Monoclinic CaMgTaN3 from first principles

This crystal was derived from Ca2NbN3 (C2/c; itself a constructed crystal) by replacing 50% of the Ca by Mg in an ordered pattern, then replacing Nb by Ta.

Method
HSE06: hybrid DFT (VASP), gave the structure
r2SCAN: meta-GGA DFT (VASP), relaxed for itself
PET-MAD-S 1.6: machine-learned potential, relaxed for itself

Computing times, on virtual CPUs of a shared Intel Xeon server
Method | k-points | One run
HSE06 (VASP) | 2×2×2 | not given
r2SCAN (VASP) | 5×5×5 | not given
rSCAN (Quantum ESPRESSO) | 5×5×5 | 8.6 min on 16 CPUs
MS-B86bl (VASP) | 5×5×5 | not given
PBE0 (Quantum ESPRESSO) | 3×3×3 | 16 min on 16 CPUs
HSE06+BSE (VASP) | 5×5×5 | not given
PET-MAD-S 1.6 | n/a | under 1 s on 1 CPU
One run is the wall time to compute the 12-atom cell from scratch, at fixed geometry with those k-points, plus any analysis of its bands, orbitals and charges, which differs between methods. Semilocal runs correct the energies, forces and stresses of HSE06 (VASP) for a coarse k-mesh, and a single run's time leaves them out. The time of a method with +BSE in its name includes its semilocal bands and screening, but not the run whose gap it borrows.

The HSE06 k-mesh is coarse, which can put its gap about 0.1 eV off.

Structure
The crystal is monoclinic (C2). Its primitive cell in fractional coordinates:
a, b, c = 5.95, 5.95, 5.82 Å; α, β, γ = 112.6°, 112.6°, 65.89°
N 0.8786 0.1214 0.75
N 0.1163 0.8837 0.25
N 0.715 0.584 0.5754
N 0.2949 0.4193 0.4334
N 0.416 0.285 0.9246
N 0.5807 0.7051 0.0666
Mg 0.0804 0.2463 0.584
Mg 0.7537 0.9196 0.916
Ca 0.9158 0.7518 0.425
Ca 0.2482 0.0842 0.075
Ta 0.5841 0.4159 0.75
Ta 0.4163 0.5837 0.25

Properties
Property | Method and value
Band gap (eV) | HSE06 gives 2.47, r2SCAN gives 1.81
Formation energy (eV/atom) | HSE06 gives −1.204, r2SCAN gives −1.353, PET-MAD-S 1.6 gives −1.367
Volume per atom (Å³) | HSE06 gives 13.93, r2SCAN gives 14.01, PET-MAD-S 1.6 gives 13.97
Bulk modulus (GPa) | PET-MAD-S 1.6 gives 133

In HSE06 the gap is indirect; the valence edge is mainly N p. PBE0 typically makes a semiconductor's gap 0.5 eV too wide. The hybrid PBE0 in the program Quantum ESPRESSO disagrees on the band gap, giving 3.23 eV. Excitons were added by the Bethe-Salpeter equation (HSE06+BSE, in VASP), on r2SCAN bands moved rigidly to the gap of HSE06. The equation's k-mesh and limited bands can put its refractive index 5% off, or 10% near the absorption edge. HSE06's gap is often 1 to 3 eV too narrow in a wide-gap crystal, and about 1 eV in a thin film, which puts the excitons too low by as much, and an index up to 15% too high. In HSE06+BSE, the mean refractive index at 589 nm is 2.73.

Stability
At 0 K, PET-MAD-S 1.6 finds no imaginary vibration at the zone centre.